Relaxed structures from a DFT study of the aqueous equilibrium [Ru(OH)2(H2O)4]⁺ ⇌ [Ru(OH)3(H2O)3] + H⁺

They can include metastable forms and fragments. Learned potentials proposed many of the starting structures.

A dissolved species (10 H, 6 O and 1 Ru atoms, charge +1, doublet), relaxed in B3LYP-D4 in a continuum of water:
17
pbc="F F F"
Ru 0.077 -0.114 0.036
O -0.524 0.17 2.042
O -0.402 -1.985 0.252
O -1.945 0.33 -0.579
O 0.659 -0.37 -1.978
O 0.373 2.012 -0.202
O 1.951 -0.323 0.507
H -2.623 0.149 0.094
H -0.658 -0.678 2.502
H 0.121 -1.017 -2.466
H 0.62 2.496 0.604
H 2.069 -0.285 1.47
H -0.206 -2.485 -0.556
H 1.576 -0.691 -2.052
H 0.122 0.656 2.583
H -2.245 -0.123 -1.385
H 1.034 2.258 -0.871

A dissolved species (10 H, 6 O and 1 Ru atoms, charge +1, doublet), relaxed in B3LYP-D4 in a continuum of water:
17
pbc="F F F"
Ru 0.049 0.026 -0.192
O -0.71 -1.143 1.455
O 0.366 1.533 1.322
O -0.24 -1.477 -1.39
O 2.004 -0.718 0.114
O 0.7 1.255 -1.55
O -1.876 0.826 -0.527
H 1.657 1.147 -1.672
H 2.17 -1.529 -0.398
H -2.548 0.159 -0.753
H -0.243 -1.98 1.619
H 1.281 1.851 1.404
H -1.107 -1.414 -1.822
H -1.88 1.455 -1.27
H 2.208 -0.949 1.036
H -0.181 2.33 1.221
H -1.653 -1.372 1.403

A dissolved species (10 H, 6 O and 1 Ru atoms, charge +1, doublet), relaxed in B3LYP-D4 in a continuum of water:
17
pbc="F F F"
Ru 0.15 -0.108 -0.093
O -0.751 1.512 -1.204
O 0.911 -1.479 1.054
O 1.629 1.2 0.659
O -1.15 0.513 1.514
O -1.354 -1.392 -0.838
O 1.188 -0.561 -1.672
H -0.691 2.387 -0.786
H -1.69 1.386 -1.422
H 0.458 -2.328 0.925
H 2.262 0.732 1.233
H 2.173 1.616 -0.033
H -0.694 0.778 2.33
H -1.819 -0.139 1.784
H -1.045 -1.892 -1.614
H -1.646 -2.066 -0.199
H 2.069 -0.156 -1.637

A dissolved species (10 H, 6 O and 1 Ru atoms, charge +1, doublet), relaxed in B3LYP-D4 in a continuum of water:
17
pbc="F F F"
Ru -0.138 -0.07 -0.235
O 0.773 -0.14 1.722
O 0.372 2.03 -0.19
O 1.731 -0.451 -1.141
O -2.029 0.339 0.617
O -0.584 -1.956 -0.095
O -0.856 0.181 -2.022
H 1.603 -0.644 1.777
H 0.202 -0.497 2.424
H 1.325 2.22 -0.223
H 0.029 2.53 0.57
H 1.664 -0.49 -2.112
H 2.128 -1.3 -0.878
H -2.001 0.862 1.436
H -2.509 -0.477 0.846
H 0.098 -2.505 -0.514
H -1.808 0.368 -1.98

A dissolved species (10 H, 6 O and 1 Ru atoms, charge +1, doublet), relaxed in B3LYP-D4 in a continuum of water:
17
pbc="F F F"
Ru -0.085 -0.193 -0.013
O -1.46 -0.393 -1.371
O 1.409 0.221 1.494
O 1.465 -0.774 -1.325
O 0.184 1.872 -0.582
O -0.138 -2.036 0.602
O -1.612 0.422 1.312
H 0.475 2.021 -1.497
H -1.082 -0.743 -2.194
H -1.595 -0.037 2.17
H 2.295 0.425 1.148
H 1.314 -0.516 -2.252
H -0.844 -2.159 1.257
H 1.191 0.944 2.106
H 1.583 -1.74 -1.344
H -2.499 0.254 0.948
H -0.601 2.433 -0.459

A dissolved species (10 H, 6 O and 1 Ru atoms, charge +1, doublet), relaxed in B3LYP-D4 in a continuum of water:
17
pbc="F F F"
Ru 0.096 0.112 -0.149
O 0.651 1.881 0.43
O -0.666 -1.846 -0.652
O -0.745 -0.265 1.803
O 1.916 -0.785 0.439
O 0.846 0.238 -1.938
O -1.742 0.985 -0.719
H 1.571 1.87 0.74
H -1.61 -1.981 -0.465
H -0.202 -2.589 -0.229
H -1.432 0.363 2.084
H -0.102 -0.297 2.531
H 2.596 -0.71 -0.253
H 2.313 -0.386 1.233
H 0.226 0.678 -2.542
H -1.704 1.957 -0.683
H -2.013 0.774 -1.63

A dissolved species (10 H, 6 O and 1 Ru atoms, charge +1, doublet), relaxed in B3LYP-D4 in a continuum of water:
17
pbc="F F F"
Ru -0.137 -0.209 -0.027
O 0.39 1.17 1.55
O 1.078 1.087 -1.255
O 1.539 -1.423 0.399
O -1.129 -1.287 1.249
O -1.871 0.918 -0.465
O -0.554 -1.291 -1.586
H -2.062 -1.02 1.263
H 1.35 -2.071 1.1
H -0.361 1.638 1.951
H 1.866 0.668 -1.639
H 0.079 -2.023 -1.666
H -1.719 1.874 -0.562
H 2.328 -0.94 0.698
H 0.88 0.776 2.292
H -2.287 0.637 -1.299
H 0.609 1.497 -2.001

A dissolved species with 12 outer waters (34 H, 18 O and 1 Ru atoms, charge +1, doublet), relaxed in B3LYP-D4 in a continuum of water:
53
pbc="F F F"
Ru 0.338 0.303 -0.13
O -0.95 1.711 -1.029
O 1.509 -1.021 0.766
O 1.782 1.78 0.296
O -0.561 0.779 1.695
O -1.123 -1.186 -0.523
O 1.167 -0.055 -1.916
H -0.882 2.653 -0.726
H -1.898 1.438 -1.006
H 1.356 -1.93 0.425
H 2.669 1.351 0.413
H 1.879 2.461 -0.419
H -0.486 1.739 1.96
H -1.512 0.504 1.812
H -0.803 -1.791 -1.238
H -1.298 -1.745 0.294
H 2.126 0.08 -1.859
O -3.313 0.403 -0.811
H -2.69 -0.356 -0.89
H -3.985 0.283 -1.498
O -0.417 3.366 2.329
H -0.376 3.791 1.439
H 0.421 3.594 2.758
O -0.442 4.245 -0.27
H -0.971 4.989 -0.595
H 0.401 4.249 -0.788
O -1.627 -2.515 1.713
H -0.868 -2.288 2.307
H -1.514 -3.47 1.508
O 1.804 3.649 -1.65
H 1.536 3.139 -2.463
H 2.59 4.163 -1.886
O 1.233 -3.686 -0.219
H 0.899 -3.412 -1.099
H 0.493 -4.186 0.183
O 0.245 -2.426 -2.495
H -0.037 -2.564 -3.411
H 0.698 -1.53 -2.45
O -0.963 -5.098 0.954
H -0.75 -5.743 1.647
H -1.528 -5.579 0.329
O -3.087 -0.112 1.957
H -2.817 -1.053 1.916
H -3.406 0.088 1.052
O 3.875 0.106 0.647
H 3.067 -0.479 0.75
H 4.293 0.132 1.521
O 0.593 -1.792 3.176
H 0.367 -1.023 3.72
H 0.991 -1.411 2.346
O 0.978 2.021 -3.639
H 0.943 1.223 -3.043
H 0.054 2.213 -3.859

A dissolved species with 12 outer waters (34 H, 18 O and 1 Ru atoms, charge +1, doublet), relaxed in B3LYP-D4 in a continuum of water:
53
pbc="F F F"
Ru 0.128 0.284 0.054
O -0.846 1.483 -1.365
O 1.043 -0.748 1.481
O 1.248 1.954 0.691
O -1.384 0.876 1.381
O -1.003 -1.435 -0.472
O 1.463 -0.195 -1.335
H -0.783 2.442 -1.155
H -1.799 1.264 -1.601
H 0.7 -1.652 1.559
H 2.205 1.887 0.422
H 0.891 2.792 0.317
H -1.102 1.337 2.224
H -2.026 0.162 1.608
H -1.328 -1.452 -1.415
H -0.477 -2.28 -0.346
H 2.206 0.431 -1.331
O -0.595 2.062 3.618
H 0.224 1.527 3.791
H -0.281 2.96 3.431
O 1.486 0.357 3.873
H 2.365 0.762 3.822
H 1.343 -0.066 2.979
O 2.728 -2.531 -0.995
H 2.247 -1.677 -1.185
H 3.281 -2.287 -0.228
O 0.448 -3.602 -0.018
H 0.198 -4.395 -0.517
H 1.334 -3.325 -0.378
O 3.752 1.438 -0.067
H 3.89 0.596 0.438
H 4.479 2.026 0.185
O -3.254 0.785 -2.145
H -2.937 -0.06 -2.532
H -3.864 0.532 -1.41
O -0.193 3.986 -0.462
H 0.173 4.655 -1.062
H -0.792 4.469 0.13
O 3.689 -0.966 1.208
H 4.092 -1.096 2.08
H 2.704 -0.899 1.37
O -1.831 -1.423 -3.014
H -0.973 -1.141 -3.438
H -2.072 -2.273 -3.412
O 0.547 -0.496 -3.815
H 1.129 -1.134 -4.254
H 0.927 -0.38 -2.895
O -4.911 0.137 -0.04
H -5.664 -0.415 -0.302
H -4.338 -0.45 0.507
O -3.018 -1.273 1.352
H -2.351 -1.553 0.679
H -3.095 -2 1.989

A dissolved species with 12 outer waters (34 H, 18 O and 1 Ru atoms, charge +1, doublet), relaxed in B3LYP-D4 in a continuum of water:
53
pbc="F F F"
Ru 0.031 0.184 0.086
O -0.994 2.01 0.038
O 0.998 -1.564 0.258
O 1.73 1.289 0.659
O -0.553 0.196 2.101
O -1.7 -0.901 -0.527
O 0.506 0.321 -1.827
H -0.56 2.787 -0.424
H -1.944 1.944 -0.208
H 0.64 -2.167 -0.414
H 2.223 0.862 1.418
H 2.383 1.285 -0.086
H 0.006 -0.238 2.795
H -1.513 0.001 2.283
H -1.485 -1.375 -1.374
H -1.95 -1.609 0.13
H 1.448 0.54 -1.949
O -0.473 4.018 -3.713
H -0.837 3.094 -3.68
H -1.234 4.586 -3.908
O -0.676 -1.854 -2.833
H -0.164 -2.667 -2.706
H -0.054 -1.111 -2.606
O -2.356 -2.708 1.35
H -2.822 -3.519 1.098
H -1.489 -2.989 1.739
O -3.538 1.073 -0.173
H -4.288 1.221 -0.767
H -3.064 0.282 -0.517
O -1.334 1.475 -3.389
H -1.367 0.931 -4.19
H -0.63 1.056 -2.82
O 3.156 0.034 2.534
H 2.487 -0.438 3.078
H 3.475 -0.622 1.877
O 0.274 4.019 -1.1
H 0.07 4.87 -0.684
H 0.004 4.118 -2.05
O 0.188 -3.106 2.268
H 0.61 -3.975 2.189
H 0.554 -2.549 1.517
O 3.619 -1.427 0.186
H 2.62 -1.56 0.174
H 4.012 -2.292 -0.001
O 3.366 0.756 -1.438
H 3.659 -0.065 -0.972
H 4.17 1.248 -1.661
O -3.183 -0.261 2.379
H -3.106 -1.191 2.076
H -3.49 0.231 1.591
O 1.013 -1.114 3.871
H 0.809 -1.133 4.818
H 0.753 -1.994 3.502
